Relaxed structures: In0.9375Al0.0625As0.875Sb0.125/In0.3125Al0.375Ga0.3125As0.5Sb0.5 on GaSb(001)

Each layer is strained to the substrate's lattice, and an alloy is one quasirandom cell.

Bulk In0.3125Al0.375Ga0.3125As0.5Sb0.5, strained in its (001) plane (6 Al, 8 As, 5 Ga, 5 In and 8 Sb atoms), relaxed in r2SCAN+rVV10:
32
Lattice="8.6394 0 0 0 8.6394 0 0 0 11.8615" pbc="T T T"
In 4.312 4.289 0.516
Ga 4.219 0.022 0.633
In 8.633 4.405 0.625
In 0.103 8.574 0.746
As 2.293 0.059 2.185
Sb 6.358 8.61 2.248
Sb 2.191 4.24 2.276
Sb 6.432 4.359 2.328
Ga 2.192 2.017 3.665
Ga 6.464 2.143 3.765
In 2.277 6.596 3.776
Al 6.332 6.504 3.903
Sb 0.053 2.111 5.23
Sb 4.28 2.142 5.261
Sb 8.588 6.514 5.345
As 4.36 6.517 5.388
Al 4.203 4.417 6.703
Al 0.148 4.289 6.792
Ga 4.311 8.584 6.765
Al 0.015 0.026 6.879
As 6.446 0.067 8.089
Sb 6.448 4.241 8.129
As 2.219 4.353 8.209
As 2.198 8.615 8.162
Ga 2.271 2.126 9.487
Al 6.331 2.013 9.562
Al 2.193 6.518 9.579
In 6.463 6.594 9.66
Sb 0.005 2.124 10.89
As 4.286 2.023 10.965
As 0.135 6.529 10.965
As 4.196 6.607 11.059

A superlattice of the two layers (8 Al, 32 As, 8 Ga, 32 In and 16 Sb atoms), relaxed in r2SCAN:
96
Lattice="8.6394 0 0 0 8.6394 0 0 0 36.1512" pbc="T T T"
In 4.326 4.364 0.847
In 4.336 8.59 0.849
In 0.002 0.005 0.911
In 0.015 4.292 0.896
As 2.192 4.331 2.4
As 6.466 4.315 2.395
As 2.183 8.622 2.368
As 6.471 8.637 2.361
In 2.196 2.14 3.88
In 6.454 2.127 3.871
In 2.187 6.496 3.92
In 6.461 6.508 3.881
As 8.634 2.14 5.336
As 4.334 2.036 5.419
As 8.626 6.5 5.364
As 4.341 6.596 5.456
In 4.395 4.296 6.782
In 8.548 4.314 6.808
In 0.002 0.007 6.891
Al 4.33 0.02 6.864
As 2.282 0.037 8.282
As 6.367 0.027 8.282
Sb 2.166 4.307 8.39
As 6.458 4.295 8.375
In 6.377 6.505 9.798
In 6.457 2.135 9.892
In 2.281 6.61 9.894
In 2.176 2.054 9.985
As 8.612 2.135 11.438
Sb 8.622 6.5 11.426
As 4.343 2.148 11.464
As 4.355 6.497 11.47
In 4.34 0.009 12.979
In 8.632 4.234 13.039
In 4.323 4.316 12.964
In 8.614 0.083 13.053
As 2.175 0.026 14.481
As 6.457 0.018 14.518
As 2.187 4.303 14.514
As 6.447 4.31 14.539
In 2.184 2.146 16.033
In 6.444 2.138 16.039
In 2.177 6.503 15.982
In 6.449 6.511 16.02
As 8.63 2.155 17.493
As 0.006 6.507 17.465
As 4.315 2.05 17.575
As 4.298 6.6 17.562
In 4.33 4.32 18.924
In 8.608 4.346 18.945
Ga 4.267 0.015 19
In 0.048 8.638 19.014
As 2.262 0.059 20.452
Sb 2.162 4.25 20.6
Sb 6.376 8.62 20.613
Sb 6.454 4.35 20.698
Ga 2.186 2.008 21.955
Ga 6.463 2.143 22.119
In 2.243 6.617 22.07
Al 6.35 6.504 22.235
Sb 0.064 2.109 23.541
Sb 4.262 2.14 23.565
As 4.344 6.521 23.665
Sb 8.589 6.517 23.673
Al 4.192 4.423 24.981
Al 0.153 4.285 25.087
Ga 4.301 8.579 25.05
Al 0.016 0.03 25.181
As 6.44 0.066 26.36
Sb 6.442 4.236 26.396
As 2.197 8.612 26.441
As 2.22 4.352 26.487
Ga 2.271 2.123 27.747
Al 6.327 2.008 27.823
Al 2.192 6.517 27.836
In 6.461 6.591 27.917
Sb 0.006 2.118 29.134
As 4.282 2.016 29.21
As 0.139 6.535 29.208
As 4.19 6.606 29.301
In 4.311 4.285 30.597
Ga 4.208 0.018 30.729
In 8.637 4.407 30.707
In 0.119 8.573 30.852
As 2.3 0.052 32.309
Sb 2.194 4.23 32.347
Sb 6.355 8.601 32.309
Sb 6.433 4.36 32.384
Ga 2.192 2.035 33.765
Ga 6.47 2.139 33.796
In 2.3 6.557 33.87
Al 6.326 6.499 33.95
Sb 0.022 2.121 35.275
Sb 4.319 2.147 35.307
As 4.396 6.484 35.448
Sb 8.57 6.489 35.352
